Relaxed structures from a DFT study of the hcp Ru(0001) / one sheet of graphene / fcc Rh(111) junction

They can include metastable forms and reference structures, such as a clean host or a free molecule. Learned potentials proposed many of the starting structures, and made any amorphous part.

The stack (C32Rh64Ru65), relaxed in r2SCAN+rVV10 under constraints:
161
Lattice="9.7386 0 0 -4.8693 8.4339 0 0 0 36" pbc="T T F"
Ru 5.618 0.216 6.5
Ru 2.997 0.865 6.5
Ru 0.375 1.514 6.5
Ru 7.491 2.163 6.5
Ru 4.869 2.811 6.5
Ru 2.247 3.46 6.5
Ru -0.375 4.109 6.5
Ru 6.742 4.758 6.5
Ru 4.12 5.406 6.5
Ru 1.498 6.055 6.5
Ru -1.124 6.704 6.5
Ru -3.746 7.353 6.5
Ru 3.371 8.001 6.5
Ru 0 0 8.624
Ru 7.117 0.649 8.624
Ru 4.495 1.298 8.624
Ru 1.873 1.946 8.624
Ru -0.749 2.595 8.624
Ru 6.368 3.244 8.624
Ru 3.746 3.893 8.624
Ru 1.124 4.541 8.624
Ru -1.498 5.19 8.624
Ru 5.618 5.839 8.624
Ru 2.996 6.488 8.624
Ru 0.375 7.136 8.624
Ru -2.247 7.785 8.624
Ru 5.613 0.215 10.746
Ru 0.372 1.51 10.747
Ru 7.488 2.167 10.746
Ru 4.87 2.814 10.747
Ru 2.245 3.461 10.741
Ru 1.493 6.058 10.747
Ru 3.371 8.001 10.746
Ru 2.998 0.86 10.755
Ru -0.384 4.109 10.755
Ru 6.738 4.765 10.752
Ru 4.121 5.413 10.755
Ru -1.131 6.7 10.752
Ru -3.742 7.351 10.752
Ru 7.115 0.649 12.888
Ru 4.506 1.298 12.878
Ru 1.872 1.931 12.857
Ru -0.758 2.583 12.879
Ru 6.369 3.254 12.896
Ru 3.756 3.902 12.857
Ru 1.107 4.548 12.857
Ru -1.504 5.192 12.908
Ru 5.62 5.841 12.908
Ru 2.988 6.499 12.877
Ru 0.361 7.134 12.897
Ru -2.249 7.781 12.909
Ru -4.864 8.426 12.897
Ru 2.245 3.462 14.829
Ru 5.653 0.228 14.916
Ru 7.479 2.128 14.915
Ru 3.342 8.029 14.915
Ru 3.024 0.85 14.987
Ru 0.401 1.476 14.954
Ru 4.886 2.858 14.954
Ru -0.405 4.093 14.987
Ru 6.781 4.755 14.975
Ru 4.118 5.441 14.988
Ru 1.447 6.052 14.954
Ru -1.143 6.742 14.975
Ru -3.772 7.321 14.975
C 2.247 3.463 16.939
C 1 2.746 17.021
C 3.492 2.742 17.02
C 2.249 4.902 17.021
C 0.979 1.334 17.147
C 4.724 3.429 17.146
C 1.037 5.626 17.147
C 2.249 0.645 17.169
C 3.483 1.326 17.191
C -0.222 3.461 17.191
C -0.195 4.87 17.168
C 4.686 4.874 17.168
C 3.479 5.602 17.191
C -2.635 4.848 17.289
C -3.852 6.999 17.29
C -1.381 6.977 17.289
C -1.401 5.557 17.537
C 5.884 5.575 17.539
C -2.612 7.691 17.539
C -0.165 0.661 17.742
C 5.879 2.776 17.742
C 1.026 6.952 17.743
C 4.638 0.671 17.794
C -1.366 2.788 17.795
C 7.107 3.478 17.751
C 3.469 6.929 17.794
C -0.196 7.665 17.751
C 4.699 7.681 17.75
C 5.88 1.359 17.94
C 8.346 1.368 17.941
C 2.252 7.661 17.942
C 7.116 0.652 17.981
Rh 0.052 0.004 19.822
Rh 6.34 3.295 19.821
Rh -1.475 5.23 19.829
Rh 5.635 5.803 19.828
Rh 0.344 7.095 19.821
Rh -2.292 7.791 19.828
Rh 4.495 1.262 19.88
Rh -0.785 2.618 19.881
Rh 3.029 6.513 19.88
Rh 1.873 1.977 19.953
Rh 3.72 3.885 19.952
Rh 1.145 4.531 19.952
Rh 5.646 0.22 22.02
Rh 3.005 0.855 22.044
Rh 7.475 2.139 22.02
Rh -0.394 4.11 22.043
Rh 6.746 4.763 22.028
Rh 4.126 5.425 22.044
Rh -1.13 6.71 22.028
Rh -3.747 7.349 22.028
Rh 3.353 8.03 22.02
Rh 0.366 1.507 22.051
Rh 4.881 2.813 22.051
Rh 2.246 3.463 22.069
Rh 1.491 6.069 22.052
Rh 7.115 0.651 24.196
Rh 4.495 1.298 24.221
Rh 1.877 1.95 24.232
Rh -0.752 2.597 24.221
Rh 6.371 3.249 24.216
Rh 3.74 3.899 24.231
Rh 1.121 4.537 24.232
Rh -1.498 5.191 24.226
Rh 5.615 5.84 24.226
Rh 2.996 6.491 24.221
Rh 0.369 7.14 24.216
Rh -2.248 7.79 24.226
Rh 4.869 8.431 24.216
Rh 1.497 0.433 26.369
Rh 8.613 1.082 26.369
Rh 5.991 1.731 26.369
Rh 3.369 2.38 26.369
Rh 0.747 3.029 26.369
Rh -1.874 3.677 26.369
Rh 5.242 4.326 26.369
Rh 2.62 4.975 26.369
Rh -0.002 5.624 26.369
Rh -2.624 6.272 26.369
Rh 4.493 6.921 26.369
Rh 1.871 7.57 26.369
Rh -0.751 8.219 26.369
Rh 5.617 0.217 28.547
Rh 2.995 0.866 28.547
Rh 0.373 1.515 28.547
Rh 7.49 2.164 28.547
Rh 4.868 2.812 28.547
Rh 2.246 3.461 28.547
Rh -0.376 4.11 28.547
Rh 6.74 4.759 28.547
Rh 4.119 5.407 28.547
Rh 1.497 6.056 28.547
Rh -1.125 6.705 28.547
Rh -3.747 7.354 28.547
Rh 3.369 8.002 28.547

The stack (C32Rh65Ru64), relaxed in r2SCAN+rVV10 under constraints:
161
Lattice="9.7386 0 0 -4.8693 8.4339 0 0 0 36" pbc="T T F"
Ru 5.618 0.216 6.5
Ru 2.997 0.865 6.5
Ru 0.375 1.514 6.5
Ru 7.491 2.163 6.5
Ru 4.869 2.811 6.5
Ru 2.247 3.46 6.5
Ru -0.375 4.109 6.5
Ru 6.742 4.758 6.5
Ru 4.12 5.406 6.5
Ru 1.498 6.055 6.5
Ru -1.124 6.704 6.5
Ru -3.746 7.353 6.5
Ru 3.371 8.001 6.5
Ru 0 0 8.624
Ru 7.117 0.649 8.624
Ru 4.495 1.298 8.624
Ru 1.873 1.946 8.624
Ru -0.749 2.595 8.624
Ru 6.368 3.244 8.624
Ru 3.746 3.893 8.624
Ru 1.124 4.541 8.624
Ru -1.498 5.19 8.624
Ru 5.618 5.839 8.624
Ru 2.996 6.488 8.624
Ru 0.375 7.136 8.624
Ru -2.247 7.785 8.624
Ru 5.614 0.214 10.745
Ru 0.384 1.515 10.742
Ru 7.487 2.166 10.742
Ru 4.86 2.818 10.746
Ru -0.371 4.112 10.748
Ru 6.741 4.762 10.748
Ru 1.494 6.049 10.742
Ru 3.371 8.002 10.746
Ru 2.988 0.865 10.755
Ru 2.247 3.46 10.759
Ru 4.121 5.402 10.753
Ru -1.132 6.705 10.754
Ru -3.746 7.35 10.751
Ru 7.113 0.651 12.877
Ru 4.499 1.301 12.879
Ru 1.885 1.985 12.88
Ru -0.752 2.58 12.866
Ru 6.37 3.251 12.875
Ru 3.707 3.885 12.881
Ru 1.154 4.518 12.866
Ru -1.492 5.198 12.876
Ru 5.625 5.831 12.892
Ru 2.993 6.494 12.872
Ru 0.356 7.145 12.875
Ru -2.268 7.784 12.901
Ru 4.872 8.425 12.878
Ru 5.656 0.199 14.906
Ru 0.409 1.481 14.935
Ru 7.449 2.139 14.902
Ru 4.884 2.867 14.945
Ru -0.379 4.08 14.936
Ru 6.799 4.739 14.934
Ru 1.455 6.062 14.912
Ru -3.799 7.319 14.946
Ru 3.365 8.047 14.908
Ru 3.017 0.86 14.969
Ru 4.123 5.447 14.972
Ru -1.146 6.763 14.97
C 1.031 2.807 16.943
C 3.498 2.791 16.945
C 2.266 3.51 16.897
C 2.272 4.934 16.935
C -0.174 4.929 17.013
C 1.062 5.679 17.041
C 1.001 1.388 17.094
C -0.196 3.519 17.112
C 4.737 3.482 17.095
C -1.405 5.639 17.137
C 2.263 0.697 17.162
C 3.489 1.38 17.161
C -2.636 4.904 17.207
C 4.7 4.922 17.162
C 3.494 5.636 17.159
C -3.836 7.048 17.279
C -1.376 7.045 17.251
C 5.896 5.627 17.554
C -2.602 7.746 17.577
C -0.143 0.718 17.685
C 5.892 2.837 17.699
C -1.345 2.851 17.703
C 7.132 3.543 17.687
C 1.04 6.986 17.679
C 3.481 6.977 17.726
C -0.182 7.701 17.724
C 4.712 7.734 17.715
C 4.647 0.72 17.756
C 5.881 1.417 17.88
C 8.379 1.441 17.876
C 2.268 7.695 17.862
C 7.132 0.704 17.998
Rh 0.038 0.011 19.817
Rh -0.792 2.632 19.841
Rh 6.331 3.293 19.806
Rh 5.64 5.802 19.836
Rh 0.338 7.088 19.789
Rh -2.299 7.784 19.836
Rh 4.468 1.26 19.877
Rh 3.037 6.505 19.864
Rh 1.872 1.98 19.979
Rh 3.701 3.89 19.978
Rh 1.13 4.52 19.978
Rh -1.499 5.201 19.98
Rh 7.104 0.652 20.072
Rh -3.759 7.354 22.044
Rh 5.597 0.203 22.112
Rh 3 0.857 22.067
Rh 0.357 1.512 22.073
Rh 7.471 2.175 22.11
Rh 4.869 2.815 22.071
Rh 2.24 3.462 22.098
Rh -0.395 4.1 22.083
Rh 6.726 4.759 22.077
Rh 4.113 5.428 22.065
Rh 1.49 6.07 22.065
Rh -1.135 6.716 22.061
Rh 3.378 8.004 22.107
Rh 1.488 0.432 24.256
Rh 8.615 1.089 24.26
Rh 5.973 1.74 24.26
Rh 3.353 2.384 24.259
Rh 0.742 3.044 24.256
Rh -1.881 3.694 24.26
Rh 5.241 4.336 24.256
Rh 2.618 4.973 24.258
Rh -0.012 5.633 24.264
Rh -2.633 6.279 24.263
Rh 4.496 6.919 24.253
Rh 1.864 7.563 24.259
Rh -0.773 8.216 24.255
Rh 9.729 0.006 26.415
Rh 7.107 0.655 26.415
Rh 4.485 1.303 26.415
Rh 1.863 1.952 26.415
Rh -0.759 2.601 26.415
Rh 6.358 3.25 26.415
Rh 3.736 3.898 26.415
Rh 1.114 4.547 26.415
Rh -1.508 5.196 26.415
Rh 5.609 5.845 26.415
Rh 2.987 6.494 26.415
Rh 0.365 7.142 26.415
Rh -2.257 7.791 26.415
Rh 5.609 0.222 28.593
Rh 2.987 0.871 28.593
Rh 0.365 1.52 28.593
Rh 7.481 2.168 28.593
Rh 4.859 2.817 28.593
Rh 2.237 3.466 28.593
Rh -0.384 4.115 28.593
Rh 6.732 4.763 28.593
Rh 4.11 5.412 28.593
Rh 1.488 6.061 28.593
Rh -1.134 6.71 28.593
Rh -3.756 7.359 28.593
Rh 3.361 8.007 28.593

The stack (C32Rh63Ru65), relaxed in r2SCAN+rVV10 under constraints:
160
Lattice="9.7386 0 0 -4.8693 8.4339 0 0 0 36" pbc="T T F"
Ru 5.618 0.216 6.5
Ru 2.997 0.865 6.5
Ru 0.375 1.514 6.5
Ru 7.491 2.163 6.5
Ru 4.869 2.811 6.5
Ru 2.247 3.46 6.5
Ru -0.375 4.109 6.5
Ru 6.742 4.758 6.5
Ru 4.12 5.406 6.5
Ru 1.498 6.055 6.5
Ru -1.124 6.704 6.5
Ru -3.746 7.353 6.5
Ru 3.371 8.001 6.5
Ru 0 0 8.624
Ru 7.117 0.649 8.624
Ru 4.495 1.298 8.624
Ru 1.873 1.946 8.624
Ru -0.749 2.595 8.624
Ru 6.368 3.244 8.624
Ru 3.746 3.893 8.624
Ru 1.124 4.541 8.624
Ru -1.498 5.19 8.624
Ru 5.618 5.839 8.624
Ru 2.996 6.488 8.624
Ru 0.375 7.136 8.624
Ru -2.247 7.785 8.624
Ru 5.616 0.218 10.747
Ru 2.995 0.869 10.742
Ru 0.373 1.515 10.746
Ru 4.866 2.816 10.749
Ru -1.128 6.701 10.745
Ru 3.367 7.998 10.748
Ru 7.48 2.163 10.755
Ru 2.248 3.467 10.753
Ru -0.38 4.114 10.751
Ru 6.735 4.753 10.751
Ru 4.12 5.406 10.756
Ru 1.499 6.056 10.752
Ru -3.745 7.35 10.756
Ru 7.107 0.644 12.889
Ru 4.487 1.303 12.899
Ru 1.884 1.956 12.866
Ru -0.773 2.6 12.857
Ru 6.359 3.238 12.907
Ru 3.742 3.888 12.915
Ru 1.119 4.548 12.884
Ru -1.515 5.188 12.894
Ru 5.613 5.831 12.893
Ru 2.997 6.482 12.91
Ru 0.372 7.139 12.896
Ru -2.229 7.794 12.873
Ru 4.858 8.427 12.859
Ru 5.59 0.205 14.931
Ru 0.387 1.521 14.851
Ru 4.857 2.774 14.934
Ru -0.417 4.115 14.94
Ru 1.463 6.08 14.928
Ru -1.097 6.719 14.914
Ru -3.74 7.345 14.929
Ru 2.977 0.871 14.97
Ru 7.461 2.147 15.017
Ru 2.229 3.518 14.974
Ru 6.727 4.786 14.972
Ru 4.108 5.355 14.989
Ru 3.4 7.973 14.953
C 9.058 0.897 17.029
C 0.574 1.607 16.968
C 0.582 3.045 17.022
C 5.447 7.227 17.046
C -0.65 3.769 17.116
C 4.159 7.914 17.102
C 1.839 0.91 17.161
C 7.823 1.599 17.23
C 7.849 3.003 17.197
C 1.829 3.737 17.207
C 5.436 5.804 17.19
C -3.053 7.925 17.231
C 4.192 5.11 17.258
C 6.675 5.103 17.261
C 6.674 3.704 17.649
C 2.985 3.01 17.663
C -0.659 5.092 17.739
C 1.791 5.099 17.747
C -1.878 5.815 17.701
C 3.027 5.836 17.73
C 3.04 7.246 17.746
C 2.957 1.599 17.769
C 5.442 3.02 17.844
C 4.206 3.744 17.794
C -1.904 7.244 17.792
C 4.215 0.91 17.947
C 6.688 0.926 17.874
C 5.424 1.603 17.904
C 0.577 5.805 17.93
C 0.576 7.228 18.041
C -0.663 7.931 18.044
C 1.802 7.944 17.985
Rh 6.649 3.354 19.839
Rh -1.271 5.215 19.84
Rh 3.352 6.564 19.815
Rh 7.4 0.733 19.921
Rh 2.22 2.002 19.855
Rh 4.047 3.989 19.95
Rh 1.415 4.672 19.896
Rh -1.968 7.813 19.915
Rh 0.281 0.102 19.973
Rh -0.432 2.656 19.956
Rh 5.89 5.925 19.979
Rh 1.814 0.529 22.041
Rh 6.243 1.783 22.027
Rh 3.677 2.44 22.041
Rh 1.045 3.127 22.033
Rh -1.609 3.755 22.039
Rh 0.279 5.734 22.029
Rh 2.116 7.646 22.038
Rh -0.455 8.299 22.034
Rh 8.881 1.169 22.062
Rh 5.519 4.384 22.079
Rh 2.886 5.065 22.057
Rh -2.318 6.353 22.08
Rh 4.764 6.998 22.069
Rh 5.904 0.292 24.228
Rh 3.281 0.943 24.225
Rh 0.669 1.598 24.242
Rh 7.783 2.236 24.228
Rh 5.156 2.883 24.221
Rh 2.525 3.538 24.224
Rh -0.091 4.187 24.227
Rh -2.71 4.831 24.233
Rh 4.401 5.492 24.227
Rh 1.777 6.14 24.224
Rh -0.839 6.778 24.224
Rh -3.455 7.438 24.242
Rh 3.665 8.089 24.22
Rh 0.286 0.078 26.383
Rh 7.403 0.727 26.383
Rh 4.781 1.376 26.383
Rh 2.159 2.025 26.383
Rh -0.463 2.673 26.383
Rh 6.654 3.322 26.383
Rh 4.032 3.971 26.383
Rh 1.41 4.62 26.383
Rh -1.212 5.268 26.383
Rh 5.904 5.917 26.383
Rh 3.282 6.566 26.383
Rh 0.66 7.215 26.383
Rh -1.961 7.863 26.383
Rh 1.784 0.511 28.56
Rh 8.901 1.16 28.56
Rh 6.279 1.808 28.56
Rh 3.657 2.457 28.56
Rh 1.035 3.106 28.56
Rh -1.587 3.755 28.56
Rh 5.53 4.403 28.56
Rh 2.908 5.052 28.56
Rh 0.286 5.701 28.56
Rh -2.336 6.35 28.56
Rh 4.781 6.998 28.56
Rh 2.159 7.647 28.56
Rh -0.463 8.296 28.56

One of the parted halves (Ru65), relaxed in r2SCAN+rVV10 with the first 26 atoms held:
65
Lattice="9.7386 0 0 -4.8693 8.4339 0 0 0 36" pbc="T T F"
Ru 5.618 0.216 6.5
Ru 2.997 0.865 6.5
Ru 0.375 1.514 6.5
Ru 7.491 2.163 6.5
Ru 4.869 2.811 6.5
Ru 2.247 3.46 6.5
Ru -0.375 4.109 6.5
Ru 6.742 4.758 6.5
Ru 4.12 5.406 6.5
Ru 1.498 6.055 6.5
Ru -1.124 6.704 6.5
Ru -3.746 7.353 6.5
Ru 3.371 8.001 6.5
Ru 0 0 8.624
Ru 7.117 0.649 8.624
Ru 4.495 1.298 8.624
Ru 1.873 1.946 8.624
Ru -0.749 2.595 8.624
Ru 6.368 3.244 8.624
Ru 3.746 3.893 8.624
Ru 1.124 4.541 8.624
Ru -1.498 5.19 8.624
Ru 5.618 5.839 8.624
Ru 2.996 6.488 8.624
Ru 0.375 7.136 8.624
Ru -2.247 7.785 8.624
Ru 5.615 0.217 10.75
Ru 2.993 0.865 10.75
Ru 0.371 1.514 10.75
Ru 7.488 2.163 10.75
Ru 4.866 2.812 10.75
Ru 2.244 3.461 10.75
Ru -0.378 4.109 10.75
Ru 6.739 4.758 10.75
Ru 4.117 5.407 10.75
Ru 1.495 6.056 10.751
Ru -1.127 6.704 10.75
Ru -3.749 7.353 10.751
Ru 3.368 8.002 10.75
Ru -0.001 0 12.892
Ru 7.116 0.649 12.893
Ru 4.494 1.298 12.892
Ru 1.872 1.947 12.892
Ru -0.75 2.596 12.892
Ru 6.367 3.244 12.892
Ru 3.745 3.893 12.892
Ru 1.123 4.542 12.892
Ru -1.499 5.191 12.893
Ru 5.617 5.839 12.892
Ru 2.996 6.488 12.892
Ru 0.373 7.137 12.892
Ru -2.248 7.786 12.892
Ru 5.619 0.22 14.938
Ru 2.992 0.869 14.938
Ru 0.374 1.515 14.938
Ru 7.487 2.166 14.938
Ru 4.869 2.813 14.939
Ru 2.246 3.463 14.938
Ru -0.375 4.112 14.938
Ru 6.74 4.761 14.938
Ru 4.118 5.409 14.938
Ru 1.496 6.058 14.939
Ru -1.126 6.705 14.938
Ru -3.746 7.356 14.939
Ru 3.369 8.004 14.938

One of the parted halves (C32Rh65), relaxed in r2SCAN+rVV10 with the first 26 atoms held:
97
Lattice="9.7386 0 0 -4.8693 8.4339 0 0 0 36" pbc="T T F"
Rh 9.178 0.552 26.527
Rh 6.556 1.201 26.527
Rh 3.934 1.85 26.527
Rh 1.312 2.498 26.527
Rh -1.31 3.147 26.527
Rh 5.807 3.796 26.527
Rh 3.185 4.445 26.527
Rh 0.563 5.093 26.527
Rh -2.059 5.742 26.527
Rh 5.058 6.391 26.527
Rh 2.436 7.04 26.527
Rh -0.186 7.688 26.527
Rh -2.808 8.337 26.527
Rh 3.559 0.336 28.704
Rh 0.938 0.985 28.704
Rh 8.054 1.633 28.704
Rh 5.432 2.282 28.704
Rh 2.81 2.931 28.704
Rh 0.188 3.58 28.704
Rh -2.434 4.228 28.704
Rh 4.683 4.877 28.704
Rh 2.061 5.526 28.704
Rh -0.561 6.175 28.704
Rh -3.183 6.823 28.704
Rh 3.934 7.472 28.704
Rh 1.312 8.121 28.704
C 2.195 5.531 17.001
C 3.414 6.241 17.042
C 0.978 6.24 17.087
C 2.197 4.123 17.18
C -0.234 5.53 17.221
C 4.627 5.533 17.18
C 3.407 7.647 17.219
C 5.838 6.242 17.337
C 0.983 7.635 17.308
C 0.985 3.433 17.392
C 3.41 3.442 17.414
C -0.226 4.131 17.368
C 4.622 4.139 17.384
C -2.677 5.535 17.432
C -1.448 6.233 17.388
C 2.194 8.334 17.373
C -3.903 7.635 17.486
C 4.616 8.334 17.508
C 7.062 4.144 17.598
C -1.448 7.62 17.598
C -1.441 3.446 17.705
C 5.833 3.456 17.741
C -0.22 8.305 17.687
C -0.243 1.296 17.812
C 2.194 1.322 17.818
C 7.062 1.284 17.777
C 3.415 2.048 17.77
C 8.285 2.027 17.823
C 0.986 2.053 17.789
C -2.682 8.323 17.78
C 4.627 1.306 17.851
C 5.853 2.018 17.852
Rh 3.913 1.868 19.937
Rh 9.208 0.529 19.97
Rh 6.587 1.223 19.955
Rh 1.285 2.506 20.011
Rh -1.31 3.186 19.968
Rh 5.781 3.829 20.014
Rh -0.159 7.701 20
Rh -2.8 8.306 20.028
Rh 3.162 4.468 20.087
Rh 0.577 5.126 20.094
Rh -2.054 5.752 20.063
Rh 5.056 6.378 20.1
Rh 2.452 7.031 20.1
Rh 3.562 0.346 22.199
Rh 0.945 0.988 22.2
Rh 8.057 1.639 22.173
Rh 5.424 2.282 22.174
Rh 2.815 2.913 22.186
Rh 0.19 3.564 22.183
Rh -2.432 4.226 22.186
Rh 4.69 4.876 22.205
Rh 2.063 5.53 22.208
Rh -0.565 6.189 22.195
Rh -3.175 6.839 22.211
Rh 3.941 7.499 22.205
Rh 1.304 8.151 22.179
Rh 7.677 0.121 24.361
Rh 5.062 0.773 24.361
Rh 2.438 1.423 24.365
Rh -0.187 2.069 24.362
Rh 6.933 2.719 24.35
Rh 4.308 3.373 24.364
Rh 1.681 4.019 24.367
Rh -0.937 4.659 24.365
Rh 6.179 5.31 24.369
Rh 3.551 5.957 24.374
Rh 0.936 6.604 24.363
Rh -1.68 7.249 24.368
Rh -4.311 7.903 24.367

One of the parted halves (C32Ru65), relaxed in r2SCAN+rVV10 with the first 26 atoms held:
97
Lattice="9.7386 0 0 -4.8693 8.4339 0 0 0 36" pbc="T T F"
Ru 5.618 0.216 6.5
Ru 2.997 0.865 6.5
Ru 0.375 1.514 6.5
Ru 7.491 2.163 6.5
Ru 4.869 2.811 6.5
Ru 2.247 3.46 6.5
Ru -0.375 4.109 6.5
Ru 6.742 4.758 6.5
Ru 4.12 5.406 6.5
Ru 1.498 6.055 6.5
Ru -1.124 6.704 6.5
Ru -3.746 7.353 6.5
Ru 3.371 8.001 6.5
Ru 0 0 8.624
Ru 7.117 0.649 8.624
Ru 4.495 1.298 8.624
Ru 1.873 1.946 8.624
Ru -0.749 2.595 8.624
Ru 6.368 3.244 8.624
Ru 3.746 3.893 8.624
Ru 1.124 4.541 8.624
Ru -1.498 5.19 8.624
Ru 5.618 5.839 8.624
Ru 2.996 6.488 8.624
Ru 0.375 7.136 8.624
Ru -2.247 7.785 8.624
Ru 5.614 0.217 10.742
Ru 2.99 0.865 10.747
Ru 0.374 1.513 10.749
Ru 7.488 2.164 10.742
Ru 4.864 2.813 10.743
Ru 2.244 3.458 10.741
Ru -0.382 4.112 10.742
Ru 6.738 4.762 10.747
Ru 4.117 5.412 10.75
Ru 1.498 6.058 10.742
Ru -1.132 6.704 10.749
Ru -3.75 7.354 10.745
Ru 3.37 8.002 10.747
Ru 9.728 0.013 12.89
Ru 7.113 0.649 12.903
Ru 4.488 1.298 12.902
Ru 1.868 1.951 12.891
Ru -0.753 2.591 12.88
Ru 6.363 3.246 12.902
Ru 3.744 3.899 12.882
Ru 1.118 4.543 12.861
Ru -1.501 5.19 12.891
Ru 5.606 5.829 12.89
Ru 2.988 6.489 12.892
Ru 0.364 7.139 12.88
Ru -2.239 7.787 12.891
Ru 5.608 0.236 14.913
Ru 7.471 2.154 14.914
Ru 4.879 2.808 14.912
Ru 2.261 3.484 14.931
Ru -0.378 4.085 14.931
Ru 1.464 6.069 14.935
Ru -3.752 7.357 14.895
Ru 2.98 0.886 14.954
Ru 0.355 1.508 14.989
Ru 6.753 4.761 14.951
Ru 4.132 5.402 14.99
Ru -1.136 6.723 14.986
Ru 3.355 7.987 14.954
C 1.092 3.15 17.136
C -0.122 5.266 17.138
C 2.315 5.259 17.138
C -3.774 7.369 17.097
C 1.091 1.741 17.169
C -0.155 3.85 17.167
C 2.334 3.829 17.172
C 5.964 5.943 17.198
C -1.341 5.971 17.172
C 1.107 5.995 17.176
C 3.536 5.962 17.168
C -2.538 8.082 17.206
C 4.728 8.083 17.197
C 2.348 1.047 17.276
C -0.147 1.063 17.28
C -2.571 5.228 17.266
C 4.742 5.229 17.282
C -1.309 7.381 17.29
C 3.507 7.398 17.267
C -1.358 3.154 17.549
C 8.384 1.757 17.618
C 3.536 3.137 17.561
C 4.743 3.839 17.629
C 7.17 3.851 17.642
C 1.105 7.384 17.561
C -0.107 8.078 17.634
C 2.314 8.084 17.649
C 3.538 1.739 17.654
C 4.744 1.039 17.873
C 7.186 1.045 17.863
C 5.96 3.157 17.865
C 5.964 1.747 17.997

One of the parted halves (Rh65), relaxed in r2SCAN+rVV10 with the first 26 atoms held:
65
Lattice="9.7386 0 0 -4.8693 8.4339 0 0 0 36" pbc="T T F"
Rh 9.178 0.552 26.527
Rh 6.556 1.201 26.527
Rh 3.934 1.85 26.527
Rh 1.312 2.498 26.527
Rh -1.31 3.147 26.527
Rh 5.807 3.796 26.527
Rh 3.185 4.445 26.527
Rh 0.563 5.093 26.527
Rh -2.059 5.742 26.527
Rh 5.058 6.391 26.527
Rh 2.436 7.04 26.527
Rh -0.186 7.688 26.527
Rh -2.808 8.337 26.527
Rh 3.559 0.336 28.704
Rh 0.938 0.985 28.704
Rh 8.054 1.633 28.704
Rh 5.432 2.282 28.704
Rh 2.81 2.931 28.704
Rh 0.188 3.58 28.704
Rh -2.434 4.228 28.704
Rh 4.683 4.877 28.704
Rh 2.061 5.526 28.704
Rh -0.561 6.175 28.704
Rh -3.183 6.823 28.704
Rh 3.934 7.472 28.704
Rh 1.312 8.121 28.704
Rh 9.179 0.556 20.048
Rh 6.557 1.204 20.048
Rh 3.935 1.852 20.048
Rh 1.312 2.501 20.047
Rh -1.31 3.15 20.048
Rh 5.809 3.8 20.048
Rh 3.184 4.447 20.048
Rh 0.565 5.097 20.047
Rh -2.059 5.745 20.048
Rh 5.06 6.395 20.048
Rh 2.436 7.042 20.048
Rh -0.185 7.692 20.048
Rh -2.808 8.34 20.048
Rh 3.561 0.338 22.184
Rh 0.938 0.986 22.182
Rh 8.055 1.635 22.184
Rh 5.433 2.284 22.183
Rh 2.811 2.933 22.184
Rh 0.19 3.581 22.184
Rh -2.433 4.23 22.183
Rh 4.684 4.879 22.183
Rh 2.062 5.527 22.184
Rh -0.56 6.176 22.183
Rh -3.183 6.825 22.184
Rh 3.935 7.473 22.183
Rh 1.313 8.123 22.183
Rh 7.68 0.12 24.358
Rh 5.058 0.769 24.358
Rh 2.436 1.418 24.358
Rh -0.186 2.066 24.358
Rh 6.931 2.715 24.357
Rh 4.309 3.364 24.358
Rh 1.687 4.013 24.358
Rh -0.935 4.661 24.357
Rh 6.181 5.311 24.358
Rh 3.56 5.959 24.358
Rh 0.938 6.607 24.358
Rh -1.684 7.256 24.357
Rh -4.306 7.905 24.358
